Relaxed structures from a DFT study of Mg on Al's site in Al2O3 (C2/m)

They can include metastable forms and reference structures, such as a clean host or a free molecule. Learned potentials proposed many of the starting structures, and made any amorphous part.

A periodic cell (75 Al, 1 Mg and 114 O atoms, charge -1), relaxed in DD-r2SCAN (33.2% exact exchange):
190
Lattice="1.3586 11.5454 -5.41 -10.3475 5.7727 -5.41 3.1359 7.2159 10.82" pbc="T T T"
Al -8.336 14.432 -9.221
Al -8.325 17.317 -9.217
O -7.963 11.559 -7.539
O -7.95 14.433 -7.526
O -7.965 17.307 -7.516
Al -5.151 12.99 -7.006
Al -5.147 15.877 -7.016
O -4.206 11.553 -6.731
O -4.213 14.432 -6.724
Al -8.242 10.096 -6.394
Al -8.258 12.986 -6.399
Al -2.388 14.429 -6.394
Al -8.26 15.872 -6.395
O -6.45 10.209 -5.819
O -0.573 11.548 -5.774
O -6.435 13.018 -5.778
O -6.432 15.882 -5.778
O -6.435 18.759 -5.764
O -8.494 8.659 -5.123
O -2.54 10.118 -5.055
O -8.429 11.581 -5.061
O -8.416 14.446 -5.051
O -2.547 12.995 -5.047
O -2.545 15.874 -5.042
Al -6.601 5.777 -4.42
Mg -6.59 8.659 -4.399
Al -0.737 10.106 -4.427
Al -6.599 11.542 -4.424
Al -0.731 12.99 -4.423
Al -6.589 14.437 -4.434
Al -6.594 17.32 -4.428
Al -6.596 20.202 -4.428
O -4.664 8.66 -4.055
O 1.081 10.102 -4.093
O -4.754 11.551 -4.09
O 1.084 12.984 -4.088
O -4.759 14.439 -4.098
O -4.767 17.32 -4.088
Al -3.813 7.209 -3.796
Al -3.811 10.11 -3.796
Al -3.832 12.993 -3.809
Al -3.83 15.879 -3.81
O -6.901 4.301 -3.297
O -1.063 8.662 -3.3
O -1.056 11.548 -3.294
O -6.902 13.018 -3.302
O -1.051 14.434 -3.293
O -6.904 15.88 -3.299
O -6.91 18.76 -3.295
O -6.913 21.641 -3.297
O -6.977 7.088 -3.236
O -6.977 10.231 -3.238
O -3.43 4.323 -2.112
O -3.417 7.201 -2.095
O -3.418 10.119 -2.095
O -3.432 12.996 -2.113
O -3.436 15.878 -2.115
O -3.442 18.762 -2.113
Al -0.661 5.777 -1.604
Al -6.509 7.2 -1.598
Al -0.674 8.663 -1.603
Al -6.51 10.118 -1.6
Al -0.664 11.548 -1.599
Al -6.508 12.985 -1.611
Al -0.657 14.434 -1.599
Al -6.51 15.87 -1.606
Al -0.655 17.321 -1.597
Al -6.511 18.754 -1.603
Al -6.52 21.639 -1.603
O 0.267 4.338 -1.336
O -5.564 5.762 -1.286
O 0.258 7.226 -1.318
O -5.584 8.659 -1.322
O 0.257 10.102 -1.309
O -5.566 11.557 -1.29
O 0.266 12.99 -1.308
O -5.576 14.431 -1.317
O 0.269 15.877 -1.308
O -5.578 17.313 -1.318
O -5.585 20.198 -1.318
Al -3.747 5.767 -0.979
Al -3.758 8.66 -0.993
Al -3.751 11.553 -0.979
Al 2.097 12.987 -0.995
Al -3.752 14.434 -0.986
Al -3.752 17.318 -0.986
Al -3.759 20.204 -0.983
O -1.929 2.886 -0.36
O -1.934 5.771 -0.353
O -1.943 8.662 -0.353
O -7.795 10.102 -0.356
O -1.937 11.553 -0.351
O -7.792 12.987 -0.37
O -1.937 14.435 -0.36
O -1.938 17.32 -0.362
O -3.912 7.218 0.372
O -3.915 10.103 0.372
O 1.936 11.545 0.366
O -3.912 12.994 0.367
O 1.936 14.43 0.36
O -3.912 15.876 0.359
O -3.918 18.757 0.362
O -3.922 21.632 0.362
Al -2.088 4.331 0.991
Al -2.098 7.218 0.991
Al -2.102 10.104 0.993
Al -7.956 11.539 0.982
Al -2.097 12.991 0.995
Al -2.096 15.875 0.994
Al -2.098 18.759 0.991
O -0.273 4.335 1.324
O -0.276 7.218 1.321
O -6.129 8.657 1.314
O -0.277 10.104 1.32
O -6.134 11.539 1.312
O -0.271 12.988 1.317
O -6.128 14.431 1.301
O -0.27 15.874 1.314
O -6.129 17.315 1.301
O -0.268 18.761 1.315
O -6.134 20.207 1.303
Al 0.67 2.886 1.582
Al 0.667 5.774 1.602
Al -5.195 7.217 1.602
Al 0.657 8.66 1.599
Al -5.2 10.101 1.603
Al 0.658 11.545 1.602
Al -5.204 12.985 1.595
Al 0.659 14.432 1.601
Al -5.196 15.873 1.594
Al 0.659 17.316 1.603
Al -5.206 18.762 1.594
O -2.414 5.775 2.121
O -2.414 8.661 2.122
O -2.413 11.546 2.122
O -2.402 14.431 2.116
O -2.402 17.319 2.114
O -2.409 20.198 2.117
O 1.039 2.885 3.291
O 1.027 5.784 3.304
O 1.05 8.662 3.295
O -4.807 10.095 3.296
O 1.059 11.544 3.294
O -4.825 12.972 3.283
O 1.055 14.434 3.294
O -4.783 15.874 3.274
O 1.057 17.314 3.295
O 1.067 20.203 3.296
Al -2.019 8.663 3.815
Al -2.02 11.549 3.818
Al -2.025 14.423 3.82
Al -2.024 17.33 3.819
O -1.091 7.222 4.103
O -1.085 10.104 4.097
O -6.949 11.532 4.092
O -1.073 12.983 4.09
O -6.941 14.421 4.073
O -1.097 15.876 4.099
Al 0.741 4.329 4.414
Al 0.737 7.218 4.424
Al 0.74 10.103 4.422
Al -5.12 11.547 4.425
Al 0.742 12.989 4.422
Al -5.105 14.437 4.427
Al 0.728 15.875 4.429
Al 0.746 18.76 4.425
O 2.556 10.098 5.042
O -3.301 11.516 5.048
O 2.559 12.98 5.043
O -3.314 14.325 5.003
O 2.552 15.871 5.047
O -3.299 8.653 5.05
O 0.578 5.773 5.775
O 0.582 8.656 5.771
O 0.583 11.537 5.772
O -5.293 12.953 5.761
O 0.593 14.415 5.764
Al 2.397 8.656 6.394
Al -3.456 10.097 6.395
Al 2.395 11.542 6.397
Al 2.393 14.432 6.391
O -1.625 10.095 6.724
O -1.62 12.984 6.732
Al -0.695 8.656 7.014
Al -0.699 11.541 7.013
O 2.08 7.209 7.518
O 2.084 10.098 7.522
O 2.08 12.99 7.519
Al 2.481 7.209 9.213
Al 2.49 10.1 9.22

A periodic cell (75 Al, 1 Mg and 114 O atoms, charge -1), relaxed in r2SCAN:
190
Lattice="1.3651 11.64 -5.4524 -10.4439 5.82 -5.4524 3.1743 7.275 10.9047" pbc="T T T"
Al -8.421 14.55 -9.293
Al -8.409 17.459 -9.29
O -8.042 11.654 -7.598
O -8.028 14.552 -7.586
O -8.043 17.449 -7.576
Al -5.202 13.096 -7.06
Al -5.197 16.007 -7.07
O -4.25 11.647 -6.783
O -4.257 14.55 -6.776
Al -8.337 13.092 -6.45
Al -8.321 10.179 -6.446
Al -2.416 14.547 -6.446
Al -8.339 16.002 -6.447
O -6.513 10.292 -5.864
O -0.585 11.642 -5.82
O -6.498 13.124 -5.823
O -6.495 16.012 -5.823
O -6.498 18.913 -5.81
O -8.573 8.73 -5.163
O -2.567 10.201 -5.094
O -8.507 11.675 -5.1
O -2.574 13.101 -5.086
O -8.494 14.564 -5.09
O -2.572 16.004 -5.081
Al -6.663 5.824 -4.452
Al -0.748 10.188 -4.46
Al -6.661 11.636 -4.456
Al -0.742 13.097 -4.456
Al -6.651 14.555 -4.467
Al -6.656 17.462 -4.461
Al -6.658 20.367 -4.461
Mg -6.653 8.73 -4.432
O -4.71 8.731 -4.088
O 1.086 10.184 -4.126
O -4.8 11.645 -4.123
O 1.089 13.091 -4.121
O -4.805 14.557 -4.131
O -4.813 17.462 -4.121
Al -3.852 7.269 -3.826
Al -3.85 10.192 -3.827
Al -3.871 13.099 -3.839
Al -3.869 16.009 -3.841
O -6.964 4.337 -3.322
O -7.04 7.147 -3.261
O -1.075 8.732 -3.324
O -7.04 10.314 -3.263
O -1.068 11.643 -3.319
O -6.964 13.124 -3.328
O -1.063 14.552 -3.318
O -6.967 16.01 -3.325
O -6.973 18.914 -3.32
O -6.977 21.818 -3.321
O -3.463 4.359 -2.129
O -3.45 7.26 -2.112
O -3.451 10.202 -2.112
O -3.465 13.103 -2.13
O -3.469 16.008 -2.132
O -3.475 18.916 -2.13
Al -0.667 5.824 -1.616
Al -6.567 7.259 -1.61
Al -0.68 8.734 -1.615
Al -6.568 10.201 -1.612
Al -0.669 11.643 -1.611
Al -6.565 13.092 -1.623
Al -0.663 14.552 -1.611
Al -6.567 16.001 -1.618
Al -0.661 17.463 -1.609
Al -6.569 18.908 -1.615
Al -6.577 21.816 -1.615
O 0.269 4.373 -1.346
O -5.614 5.809 -1.295
O 0.259 7.285 -1.328
O -5.635 8.73 -1.332
O 0.259 10.185 -1.319
O -5.616 11.652 -1.299
O 0.268 13.096 -1.318
O -5.626 14.55 -1.327
O 0.271 16.007 -1.318
O -5.628 17.455 -1.328
O -5.635 20.363 -1.327
Al -3.781 5.814 -0.988
Al -3.792 8.731 -1.002
Al -3.785 11.648 -0.988
Al 2.114 13.094 -1.005
Al -3.786 14.553 -0.996
Al -3.787 17.46 -0.995
Al -3.794 20.37 -0.992
O -1.947 2.91 -0.363
O -1.952 5.818 -0.357
O -1.961 8.733 -0.356
O -7.865 10.184 -0.359
O -1.955 11.648 -0.354
O -7.861 13.093 -0.374
O -1.955 14.554 -0.364
O -1.956 17.462 -0.365
O -3.946 7.277 0.375
O -3.948 10.186 0.376
O 1.954 11.64 0.369
O -3.945 13.1 0.371
O 1.954 14.548 0.363
O -3.945 16.006 0.362
O -3.951 18.911 0.365
O -3.955 21.809 0.366
Al -2.106 4.367 1.001
Al -2.115 7.277 1.001
Al -2.12 10.187 1.003
Al -8.024 11.633 0.992
Al -2.115 13.097 1.004
Al -2.113 16.005 1.004
Al -2.115 18.913 1.001
O -0.275 4.371 1.333
O -0.278 7.278 1.33
O -6.181 8.728 1.324
O -0.278 10.187 1.33
O -6.186 11.634 1.321
O -0.272 13.095 1.327
O -6.18 14.549 1.311
O -0.271 16.005 1.324
O -6.182 17.456 1.31
O -0.269 18.914 1.324
O -6.187 20.372 1.313
Al 0.675 2.91 1.593
Al 0.672 5.822 1.614
Al -5.241 7.277 1.615
Al 0.663 8.731 1.611
Al -5.245 10.184 1.615
Al 0.663 11.64 1.614
Al -5.25 13.091 1.607
Al 0.665 14.55 1.612
Al -5.241 16.003 1.606
Al 0.665 17.458 1.615
Al -5.252 18.916 1.606
O -2.433 5.823 2.138
O -2.433 8.732 2.139
O -2.431 11.641 2.139
O -2.421 14.55 2.133
O -2.42 17.461 2.131
O -2.427 20.364 2.134
O 1.052 2.909 3.315
O 1.039 5.831 3.328
O 1.062 8.733 3.319
O -4.846 10.178 3.321
O 1.071 11.638 3.319
O -4.865 13.079 3.308
O 1.067 14.553 3.319
O -4.822 16.004 3.299
O 1.069 17.456 3.32
O 1.079 20.369 3.32
Al -2.031 8.734 3.845
Al -2.032 11.643 3.849
Al -2.037 17.472 3.85
Al -2.038 14.541 3.851
O -1.096 7.281 4.136
O -1.09 10.187 4.13
O -7.006 11.626 4.125
O -1.079 13.089 4.123
O -6.998 14.54 4.106
O -1.103 16.006 4.132
Al 0.752 4.364 4.447
Al 0.748 7.277 4.456
Al 0.751 10.186 4.455
Al -5.16 11.641 4.458
Al 0.753 13.095 4.455
Al -5.145 14.555 4.46
Al 0.738 16.005 4.462
Al 0.756 18.914 4.458
O -3.339 14.443 5.042
O -3.324 8.724 5.09
O 2.583 10.18 5.081
O -3.325 11.611 5.087
O 2.586 13.086 5.082
O 2.579 16.001 5.086
O 0.59 5.82 5.821
O 0.594 8.727 5.817
O 0.595 11.632 5.818
O -5.333 13.06 5.807
O 0.605 14.533 5.81
Al 2.425 8.726 6.446
Al -3.48 10.18 6.448
Al 2.423 11.637 6.448
Al 2.421 14.551 6.443
O -1.632 10.178 6.776
O -1.627 13.091 6.783
Al -0.695 8.727 7.068
Al -0.699 11.636 7.068
O 2.107 7.268 7.577
O 2.111 10.181 7.582
O 2.106 13.096 7.579
Al 2.514 7.268 9.286
Al 2.522 10.183 9.292

The perfect supercell (76 Al and 114 O atoms), relaxed in HSEsol:
190
Lattice="1.3619 11.5756 -5.4215 -10.3569 5.7878 -5.4215 3.1357 7.2347 10.8429" pbc="T T T"
Al -8.335 14.469 -9.237
Al -8.335 17.363 -9.237
O -7.936 11.575 -7.538
O -7.936 14.469 -7.538
O -7.936 17.363 -7.538
Al -5.159 13.022 -7.026
Al -5.159 15.916 -7.026
O -4.225 11.575 -6.739
O -4.225 14.469 -6.739
Al -8.257 10.128 -6.409
Al -8.257 13.022 -6.409
Al -2.397 14.469 -6.409
Al -8.257 15.916 -6.409
O -6.439 10.128 -5.78
O -0.579 11.575 -5.78
O -6.439 13.022 -5.78
O -6.439 15.916 -5.78
O -6.439 18.81 -5.78
O -8.417 8.681 -5.062
O -2.557 10.128 -5.062
O -8.417 11.575 -5.062
O -2.557 13.022 -5.062
O -8.417 14.469 -5.062
O -2.557 15.916 -5.062
Al -6.599 5.788 -4.433
Al -6.599 8.681 -4.433
Al -0.739 10.128 -4.433
Al -6.599 11.575 -4.433
Al -0.739 13.022 -4.433
Al -6.599 14.469 -4.433
Al -6.599 17.363 -4.433
Al -6.599 20.257 -4.433
O -4.771 8.681 -4.103
O 1.088 10.128 -4.103
O -4.771 11.575 -4.103
O 1.088 13.022 -4.103
O -4.771 14.469 -4.103
O -4.771 17.363 -4.103
Al -3.837 7.235 -3.816
Al -3.837 10.128 -3.816
Al -3.837 13.022 -3.816
Al -3.837 15.916 -3.816
O -6.92 4.341 -3.304
O -6.92 7.235 -3.304
O -1.061 8.681 -3.304
O -6.92 10.128 -3.304
O -1.061 11.575 -3.304
O -6.92 13.022 -3.304
O -1.061 14.469 -3.304
O -6.92 15.916 -3.304
O -6.92 18.81 -3.304
O -6.92 21.704 -3.304
O -3.438 4.341 -2.116
O -3.438 7.235 -2.116
O -3.438 10.128 -2.116
O -3.438 13.022 -2.116
O -3.438 15.916 -2.116
O -3.438 18.81 -2.116
Al -0.661 5.788 -1.605
Al -6.521 7.235 -1.605
Al -0.661 8.681 -1.605
Al -6.521 10.128 -1.605
Al -0.661 11.575 -1.605
Al -6.521 13.022 -1.605
Al -0.661 14.469 -1.605
Al -6.521 15.916 -1.605
Al -0.661 17.363 -1.605
Al -6.521 18.81 -1.605
Al -6.521 21.704 -1.605
O 0.273 4.341 -1.317
O -5.587 5.788 -1.317
O 0.273 7.234 -1.317
O -5.587 8.681 -1.317
O 0.273 10.128 -1.317
O -5.587 11.575 -1.317
O 0.273 13.022 -1.317
O -5.587 14.469 -1.317
O 0.273 15.916 -1.317
O -5.587 17.363 -1.317
O -5.587 20.257 -1.317
Al -3.759 5.788 -0.988
Al -3.759 8.681 -0.988
Al -3.759 11.575 -0.988
Al 2.1 13.022 -0.988
Al -3.759 14.469 -0.988
Al -3.759 17.363 -0.988
Al -3.759 20.257 -0.988
O -1.941 2.894 -0.359
O -1.941 5.788 -0.359
O -1.941 8.682 -0.359
O -7.801 10.128 -0.359
O -1.941 11.575 -0.359
O -7.801 13.022 -0.359
O -1.941 14.469 -0.359
O -1.941 17.363 -0.359
O -3.919 7.235 0.36
O -3.919 10.128 0.36
O 1.94 11.575 0.36
O -3.919 13.022 0.359
O 1.94 14.469 0.36
O -3.919 15.916 0.359
O -3.919 18.81 0.359
O -3.919 21.704 0.359
Al -2.101 4.341 0.989
Al -2.101 7.235 0.989
Al -2.101 10.128 0.989
Al -7.961 11.575 0.989
Al -2.101 13.022 0.989
Al -2.101 15.916 0.989
Al -2.101 18.81 0.989
O -0.274 4.341 1.318
O -0.274 7.235 1.318
O -6.133 8.681 1.318
O -0.274 10.128 1.318
O -6.133 11.575 1.318
O -0.274 13.022 1.318
O -6.133 14.469 1.318
O -0.274 15.916 1.318
O -6.133 17.363 1.318
O -0.274 18.81 1.318
O -6.133 20.257 1.318
Al 0.66 2.894 1.606
Al 0.66 5.788 1.606
Al -5.199 7.235 1.606
Al 0.66 8.682 1.606
Al -5.199 10.128 1.606
Al 0.66 11.575 1.606
Al -5.199 13.022 1.606
Al 0.66 14.469 1.606
Al -5.199 15.916 1.606
Al 0.66 17.363 1.606
Al -5.199 18.81 1.606
O -2.423 5.788 2.117
O -2.423 8.681 2.117
O -2.423 11.575 2.117
O -2.423 14.469 2.117
O -2.422 17.363 2.117
O -2.422 20.257 2.117
O 1.059 2.894 3.305
O 1.06 5.788 3.305
O 1.06 8.681 3.305
O -4.8 10.128 3.305
O 1.06 11.575 3.305
O -4.8 13.022 3.305
O 1.06 14.469 3.305
O -4.8 15.916 3.305
O 1.06 17.363 3.305
O 1.06 20.257 3.305
Al -2.023 8.681 3.816
Al -2.023 11.575 3.816
Al -2.023 14.469 3.816
Al -2.023 17.363 3.816
O -1.089 7.234 4.104
O -1.089 10.128 4.104
O -6.948 11.575 4.104
O -1.089 13.022 4.104
O -6.948 14.469 4.104
O -1.089 15.916 4.104
Al 0.738 4.341 4.433
Al 0.738 7.235 4.433
Al 0.738 10.128 4.433
Al -5.121 11.575 4.433
Al 0.738 13.022 4.433
Al -5.121 14.469 4.433
Al 0.738 15.916 4.433
Al 0.738 18.81 4.433
O -3.303 8.681 5.063
O 2.556 10.128 5.063
O -3.303 11.575 5.063
O 2.556 13.022 5.063
O -3.303 14.469 5.063
O 2.556 15.916 5.063
O 0.578 5.788 5.781
O 0.578 8.681 5.781
O 0.578 11.575 5.781
O -5.281 13.022 5.781
O 0.578 14.469 5.781
Al 2.396 8.681 6.41
Al -3.463 10.128 6.41
Al 2.396 11.575 6.41
Al 2.396 14.469 6.41
O -1.636 10.128 6.74
O -1.636 13.022 6.74
Al -0.702 8.681 7.027
Al -0.702 11.575 7.027
O 2.075 7.234 7.539
O 2.075 10.128 7.539
O 2.075 13.022 7.539
Al 2.474 7.234 9.238
Al 2.474 10.128 9.238

A periodic cell (75 Al, 1 Mg and 114 O atoms, charge +1, net moment 2 μB), relaxed in HSEsol:
190
Lattice="1.3619 11.5756 -5.4215 -10.3569 5.7878 -5.4215 3.1357 7.2347 10.8429" pbc="T T T"
Al -8.338 14.469 -9.242
Al -8.326 17.362 -9.241
O -7.95 11.576 -7.539
O -7.95 14.463 -7.54
O -7.933 17.363 -7.54
Al -5.17 13.018 -7.012
Al -5.164 15.916 -7.025
O -4.227 11.574 -6.74
O -4.236 14.464 -6.731
Al -8.252 10.122 -6.41
Al -8.271 13.019 -6.408
Al -2.414 14.447 -6.428
Al -8.255 15.915 -6.415
O -6.441 10.126 -5.775
O -0.574 11.562 -5.783
O -6.45 13.02 -5.775
O -6.444 15.915 -5.781
O -6.445 18.808 -5.777
O -8.424 8.685 -5.057
O -2.559 10.124 -5.061
O -8.413 11.566 -5.066
O -2.558 13.015 -5.068
O -8.415 14.476 -5.068
O -2.559 15.91 -5.039
Al -6.597 5.793 -4.43
Al -6.603 8.682 -4.425
Al -0.736 10.117 -4.439
Al -6.601 11.577 -4.433
Al -0.734 12.988 -4.443
Al -6.606 14.468 -4.436
Al -6.618 17.36 -4.434
Al -6.611 20.257 -4.428
O -4.774 8.678 -4.101
O 1.092 10.13 -4.11
O -4.777 11.58 -4.108
O 1.093 13.02 -4.11
O -4.783 14.464 -4.101
O -4.796 17.354 -4.096
Al -3.835 7.233 -3.813
Al -3.846 10.129 -3.82
Al -3.838 13.022 -3.825
Al -3.861 15.91 -3.823
O -6.924 4.342 -3.303
O -6.925 7.235 -3.301
O -1.053 8.678 -3.31
O -6.926 10.134 -3.302
O -1.062 11.562 -3.312
O -6.937 13.025 -3.302
O -1.041 14.444 -3.327
O -6.936 15.914 -3.304
O -6.933 18.809 -3.305
O -6.931 21.707 -3.301
O -3.475 4.318 -2.121
O -3.423 7.234 -2.114
O -3.472 10.149 -2.118
O -3.435 13.042 -2.127
O -3.398 15.944 -2.133
O -3.378 18.81 -2.148
Al -0.658 5.764 -1.611
Al -6.523 7.237 -1.601
Al -0.661 8.694 -1.612
Al -6.521 10.137 -1.604
Al -0.648 11.578 -1.622
Al -6.517 13.038 -1.607
Al -0.661 14.461 -1.623
Al -6.522 15.926 -1.609
Al -6.529 18.811 -1.61
Al -6.521 21.697 -1.606
Al -0.626 17.345 -1.455
O 0.281 4.321 -1.31
O -5.593 5.785 -1.318
O 0.242 7.23 -1.287
O -5.593 8.688 -1.317
O 0.28 10.136 -1.311
O -5.592 11.589 -1.311
O 0.278 13.024 -1.326
O -5.574 14.487 -1.33
O 0.291 15.898 -1.301
O -5.574 17.372 -1.336
O -5.573 20.25 -1.335
Al -3.766 5.782 -0.995
Al -3.766 8.686 -0.993
Al -3.771 11.6 -1.011
Al 2.101 13.02 -0.991
Al -3.751 14.48 -0.991
Al -3.761 17.371 -0.985
Al -3.76 20.253 -0.984
O -1.94 2.854 -0.383
O -1.954 5.66 -0.404
O -1.954 8.806 -0.403
O -1.94 11.614 -0.385
O -7.79 13.031 -0.352
O -1.936 14.487 -0.366
O -7.795 10.131 -0.348
O -1.952 17.373 -0.323
O -3.978 7.233 0.34
O -3.916 13.034 0.35
O -3.918 15.922 0.349
O -3.924 18.81 0.349
O -3.92 10.134 0.382
O 1.926 11.57 0.361
O 1.94 14.472 0.36
O -3.919 21.7 0.351
Al -2.091 4.245 0.889
Mg -2.055 7.234 0.862
Al -2.092 10.222 0.889
Al -7.96 11.577 0.997
Al -2.098 13.055 0.981
Al -2.109 15.921 1.01
Al -2.12 18.813 1.031
O -0.295 4.365 1.34
O -6.154 8.69 1.329
O -0.296 10.107 1.339
O -6.136 11.584 1.326
O -0.274 13.029 1.31
O -6.128 14.469 1.316
O -0.276 15.928 1.316
O -6.129 17.36 1.311
O -0.278 18.807 1.308
O -6.133 20.257 1.309
O -0.208 7.236 1.401
Al 0.655 2.893 1.611
Al 0.704 5.789 1.627
Al -5.237 7.233 1.58
Al 0.703 8.683 1.627
Al -5.219 10.134 1.602
Al 0.65 11.579 1.611
Al -5.191 13.025 1.604
Al 0.66 14.476 1.605
Al -5.196 15.916 1.605
Al 0.669 17.366 1.622
Al -5.206 18.81 1.604
O -2.404 11.601 2.094
O -2.426 14.48 2.12
O -2.439 17.365 2.134
O -2.44 20.26 2.133
O -2.391 5.656 2.199
O -2.393 8.814 2.199
O 1.062 2.896 3.305
O 1.078 5.776 3.33
O 1.077 8.7 3.329
O -4.754 10.104 3.291
O 1.057 11.58 3.305
O -4.781 13.014 3.302
O 1.058 14.472 3.303
O -4.794 15.911 3.304
O 1.061 17.361 3.313
O 1.055 20.241 3.306
Al -2.027 11.592 3.8
Al -2.026 14.475 3.823
Al -2.024 17.36 3.831
Al -1.99 8.708 3.965
O -1.082 7.239 4.092
O -1.072 10.154 4.119
O -6.93 11.559 4.092
O -1.09 13.029 4.101
O -6.938 14.453 4.099
O -1.087 15.917 4.105
Al 0.761 4.331 4.447
Al 0.771 7.238 4.439
Al 0.76 10.145 4.448
Al -5.107 11.575 4.434
Al 0.737 13.028 4.434
Al -5.115 14.464 4.432
Al 0.738 15.912 4.438
Al 0.735 18.799 4.439
O -3.315 8.673 5.098
O 2.566 10.136 5.067
O -3.297 11.566 5.059
O 2.557 13.021 5.059
O -3.305 14.471 5.067
O 2.56 15.911 5.06
O 0.575 5.796 5.784
O 0.576 8.68 5.783
O 0.58 11.575 5.784
O -5.274 13.016 5.776
O 0.58 14.467 5.781
Al 2.403 8.68 6.415
Al -3.474 10.135 6.431
Al 2.4 11.576 6.41
Al 2.397 14.465 6.41
O -1.642 10.113 6.732
O -1.636 13.022 6.739
Al -0.696 8.675 7.035
Al -0.712 11.568 7.02
O 2.072 7.234 7.542
O 2.076 10.125 7.534
O 2.085 13.017 7.534
Al 2.484 7.219 9.238
Al 2.491 10.11 9.224

A periodic cell (75 Al, 1 Mg and 114 O atoms, net moment 1 μB), relaxed in HSEsol:
190
Lattice="1.3619 11.5756 -5.4215 -10.3569 5.7878 -5.4215 3.1357 7.2347 10.8429" pbc="T T T"
Al -8.326 17.361 -9.237
O -7.969 11.59 -7.538
O -7.948 14.477 -7.544
O -7.954 17.36 -7.532
Al -5.144 13.028 -7.043
Al -5.153 15.918 -7.035
O -4.217 11.582 -6.733
O -4.216 14.472 -6.74
Al -8.26 10.12 -6.408
Al -8.275 13.038 -6.428
Al -2.392 14.468 -6.412
Al -8.263 15.922 -6.412
O -6.451 10.241 -5.81
O -0.575 11.578 -5.782
O -6.437 13.056 -5.805
O -6.438 15.924 -5.786
O -6.438 18.816 -5.773
O -8.491 8.701 -5.112
O -2.543 10.144 -5.07
O -2.563 13.018 -5.059
O -8.419 14.475 -5.067
O -2.554 15.914 -5.059
O -8.419 11.587 -5.039
Mg -6.58 8.621 -4.481
Al -6.585 11.656 -4.53
Al -6.605 5.775 -4.434
Al -0.733 10.131 -4.437
Al -0.742 13.019 -4.432
Al -6.596 14.499 -4.443
Al -6.6 17.37 -4.435
Al -6.609 20.251 -4.416
O 1.085 10.129 -4.102
O -4.785 11.559 -4.082
O 1.079 13.011 -4.095
O -4.768 14.474 -4.109
O -4.774 17.367 -4.097
O -4.688 8.699 -4.044
Al -3.819 7.23 -3.8
Al -3.787 10.134 -3.798
Al -3.841 13.027 -3.812
Al -3.835 15.922 -3.817
O -6.917 4.31 -3.309
O -6.98 7.113 -3.258
O -1.072 8.686 -3.305
O -1.068 11.575 -3.302
O -6.899 13.046 -3.327
O -1.067 14.468 -3.304
O -6.92 15.926 -3.306
O -6.926 18.81 -3.299
O -6.936 21.7 -3.297
O -6.901 10.264 -3.215
O -3.428 4.337 -2.115
O -3.418 7.224 -2.098
O -3.417 10.147 -2.091
O -3.436 13.027 -2.116
O -3.436 15.919 -2.118
O -3.442 18.811 -2.115
Al -0.673 5.792 -1.609
Al -6.524 7.21 -1.609
Al -0.672 8.689 -1.606
Al -0.654 11.583 -1.605
Al -6.52 13.033 -1.623
Al -0.664 14.473 -1.608
Al -6.521 15.919 -1.607
Al -0.666 17.364 -1.605
Al -6.522 18.806 -1.601
Al -6.53 21.697 -1.599
Al -6.481 10.142 -1.456
O 0.263 4.351 -1.328
O -5.573 5.777 -1.293
O 0.258 7.242 -1.311
O -5.585 8.674 -1.329
O 0.266 10.131 -1.313
O -5.567 11.597 -1.301
O 0.281 13.033 -1.323
O -5.584 14.473 -1.324
O 0.276 15.919 -1.326
O -5.586 17.362 -1.318
O -5.589 20.253 -1.32
Al -3.754 5.781 -0.982
Al -3.745 8.678 -0.987
Al -3.735 11.589 -0.974
Al 2.109 13.024 -0.997
Al -3.757 14.475 -0.987
Al -3.76 17.364 -0.987
Al -3.762 20.253 -0.982
O -1.94 2.889 -0.356
O -1.93 11.585 -0.351
O -7.795 13.013 -0.368
O -1.94 14.472 -0.362
O -1.941 17.363 -0.359
O -1.942 5.788 -0.349
O -1.941 8.687 -0.349
O -7.814 10.127 -0.329
O -3.921 7.242 0.366
O -3.922 10.131 0.365
O 1.941 11.578 0.36
O -3.915 13.024 0.36
O 1.937 14.47 0.351
O -3.917 15.916 0.357
O -3.923 18.805 0.361
O -3.923 21.688 0.357
Al -2.108 4.34 0.99
Al -2.108 7.237 0.994
Al -2.098 10.129 0.997
Al -7.971 11.576 1.006
Al -2.096 13.023 0.995
Al -2.1 15.915 0.992
Al -2.099 18.806 0.986
O -0.29 4.344 1.326
O -0.282 7.242 1.326
O -6.136 8.687 1.312
O -0.272 10.13 1.323
O -6.14 11.561 1.305
O -0.269 13.02 1.315
O -6.134 14.468 1.306
O -0.271 15.915 1.31
O -6.136 17.36 1.314
O -0.268 18.811 1.312
O -6.141 20.26 1.314
Al 0.645 2.888 1.581
Al 0.637 5.792 1.599
Al -5.202 7.238 1.608
Al 0.663 8.684 1.604
Al -5.192 10.127 1.621
Al 0.665 11.576 1.608
Al -5.209 13.015 1.594
Al 0.659 14.468 1.605
Al -5.199 15.915 1.602
Al 0.658 17.362 1.604
Al -5.209 18.811 1.604
Al -5.202 21.705 1.599
O -2.431 5.79 2.12
O -2.425 8.683 2.123
O -2.422 11.574 2.121
O -2.41 14.468 2.111
O -2.412 17.364 2.117
O -2.419 20.249 2.11
O 1.083 2.913 3.285
O 1.093 5.77 3.291
O 1.072 8.676 3.302
O -4.801 10.12 3.312
O 1.072 11.571 3.304
O -4.831 13.001 3.287
O 1.057 14.471 3.303
O -4.784 15.917 3.294
O 1.054 17.358 3.302
O 1.065 20.255 3.304
Al -2.016 8.676 3.819
Al -2.022 11.57 3.823
Al -2.023 14.45 3.815
Al -2.028 17.372 3.822
O -1.075 7.226 4.094
O -1.081 10.122 4.101
O -6.957 11.564 4.1
O -1.073 13.009 4.094
O -6.949 14.466 4.09
O -1.108 15.913 4.12
Al 0.73 4.336 4.436
Al 0.75 7.235 4.434
Al 0.744 10.128 4.432
Al -5.127 11.572 4.435
Al 0.741 13.019 4.433
Al -5.116 14.461 4.426
Al 0.727 15.913 4.437
Al 0.745 18.809 4.431
O -3.32 14.352 5.002
O -3.299 8.668 5.06
O 2.558 10.124 5.061
O -3.304 11.546 5.061
O 2.557 13.019 5.063
O 2.551 15.914 5.065
O 0.577 5.787 5.773
O 0.585 8.674 5.777
O 0.582 11.568 5.78
O -5.299 12.992 5.767
O 0.583 14.462 5.776
Al 2.399 8.684 6.41
Al -3.459 10.12 6.402
Al 2.394 11.575 6.412
Al 2.391 14.471 6.407
O -1.628 10.122 6.737
O -1.626 13.021 6.744
Al -0.693 8.679 7.026
Al -0.699 11.573 7.028
O 2.074 7.233 7.536
O 2.075 10.126 7.538
O 2.069 13.026 7.535
Al 2.48 7.231 9.238
Al 2.478 10.129 9.24
